Relaxed structures: Fm-3m Au(110) on R-3m Bi2Se3(0001)

5 cells of Au(110) on 4 of Bi2Se3(0001), with [001] along [1-210]; the film is strained by +0.9% and −1.2% in the plane and +0.3% along its normal. The learned potential PET-MAD placed the film on the substrate, for up to three pairs of terminations. DFT then relaxed up to 6 Å on each side of the interface, with the rest of the substrate held and the rest of the film rigid, and the same atoms of each slab alone.

The interface (Au40Bi24Se36), relaxed in r2SCAN+rVV10:
100
Lattice="4.1476 0 0 0 14.3676 0 0 0 51.84" pbc="T T F"
Se 0.008 0.007 6.528
Se 2.082 3.599 6.528
Se 0.008 7.191 6.528
Se 2.082 10.782 6.528
Bi 2.08 1.204 8.066
Bi 0.006 4.795 8.066
Bi 2.08 8.387 8.066
Bi 0.006 11.979 8.066
Se 0.005 2.398 10.003
Se 2.079 5.99 10.003
Se 0.005 9.582 10.003
Se 2.079 13.174 10.003
Bi 0 0 11.922
Bi 2.074 3.592 11.922
Bi 0 7.184 11.922
Bi 2.074 10.776 11.922
Se 2.074 1.197 13.481
Se 0 4.789 13.481
Se 2.074 8.381 13.481
Se 0 11.973 13.481
Se 0 2.395 16.227
Se 2.074 5.986 16.227
Se 0 9.578 16.227
Se 2.074 13.17 16.227
Bi 0 0 17.786
Bi 2.074 3.592 17.786
Bi 0 7.184 17.786
Bi 2.074 10.776 17.786
Se 2.074 1.197 19.722
Se 0 4.789 19.722
Se 2.074 8.381 19.722
Se 0 11.973 19.722
Bi 0 2.395 21.657
Bi 2.074 5.986 21.657
Bi 0 9.578 21.657
Bi 2.074 13.17 21.657
Se 0 0 23.216
Se 2.074 3.592 23.216
Se 0 7.184 23.216
Se 2.074 10.776 23.216
Se 2.074 1.197 25.963
Se 0 4.789 25.963
Se 2.074 8.381 25.963
Se 0 11.973 25.963
Bi 0 2.395 27.521
Bi 2.074 5.986 27.521
Bi 0 9.578 27.521
Bi 2.074 13.17 27.521
Se 4.144 7.181 29.45
Se 4.127 0.01 29.502
Se 2.094 3.574 29.496
Se 2.084 10.795 29.461
Bi 2.11 8.376 31.332
Bi 2.091 1.201 31.392
Bi 4.119 4.779 31.357
Bi 4.145 11.982 31.386
Se 2.106 6.014 32.947
Se 4.135 9.545 32.949
Se 4.097 2.434 33.013
Se 2.124 13.142 33.033
Au 3.128 0.524 35.32
Au 3.097 3.38 35.312
Au 3.159 6.266 35.313
Au 3.086 9.163 35.311
Au 3.12 12.039 35.311
Au 1.051 1.949 36.632
Au 1.053 4.816 36.605
Au 1.044 7.712 36.596
Au 1.039 10.607 36.602
Au 1.034 13.471 36.631
Au 3.112 3.41 38.14
Au 3.142 6.28 38.126
Au 3.098 9.146 38.126
Au 3.127 12.015 38.141
Au 3.119 0.528 38.158
Au 1.039 1.973 39.566
Au 1.053 4.849 39.56
Au 1.047 7.714 39.558
Au 1.039 10.578 39.559
Au 1.054 13.453 39.566
Au 3.12 0.53 41.026
Au 3.12 3.403 41.026
Au 3.12 6.277 41.026
Au 3.12 9.15 41.026
Au 3.12 12.024 41.026
Au 1.044 1.967 42.441
Au 1.044 4.84 42.441
Au 1.044 7.714 42.441
Au 1.044 10.587 42.441
Au 1.044 13.461 42.441
Au 3.12 0.527 44.03
Au 3.12 3.401 44.03
Au 3.12 6.274 44.03
Au 3.12 9.148 44.03
Au 3.12 12.021 44.03
Au 1.049 1.963 45.287
Au 1.049 4.837 45.287
Au 1.049 7.71 45.287
Au 1.049 10.584 45.287
Au 1.049 13.457 45.287

The strained slab of Fm-3m Au(110) alone (Au40), relaxed in r2SCAN+rVV10:
40
Lattice="4.1476 0 0 0 14.3676 0 0 0 23.04" pbc="T T F"
Au 3.132 0.554 6.515
Au 3.134 3.426 6.513
Au 3.133 6.299 6.515
Au 3.132 9.172 6.517
Au 3.132 12.046 6.517
Au 1.057 1.988 7.773
Au 1.058 4.86 7.773
Au 1.057 7.733 7.775
Au 1.056 10.608 7.774
Au 1.056 13.482 7.774
Au 3.129 0.539 9.36
Au 3.126 3.413 9.358
Au 3.129 6.283 9.362
Au 3.128 9.157 9.361
Au 3.128 12.032 9.361
Au 1.053 1.971 10.77
Au 1.052 4.843 10.77
Au 1.055 7.718 10.772
Au 1.054 10.592 10.77
Au 1.055 13.465 10.771
Au 3.127 0.532 12.267
Au 3.127 3.405 12.267
Au 3.127 6.279 12.267
Au 3.127 9.152 12.267
Au 3.127 12.026 12.267
Au 1.052 1.969 13.681
Au 1.052 4.842 13.681
Au 1.052 7.716 13.681
Au 1.052 10.589 13.681
Au 1.052 13.463 13.681
Au 3.127 0.53 15.271
Au 3.127 3.403 15.271
Au 3.127 6.277 15.271
Au 3.127 9.15 15.271
Au 3.127 12.024 15.271
Au 1.056 1.965 16.527
Au 1.056 4.839 16.527
Au 1.056 7.712 16.527
Au 1.056 10.586 16.527
Au 1.056 13.459 16.527
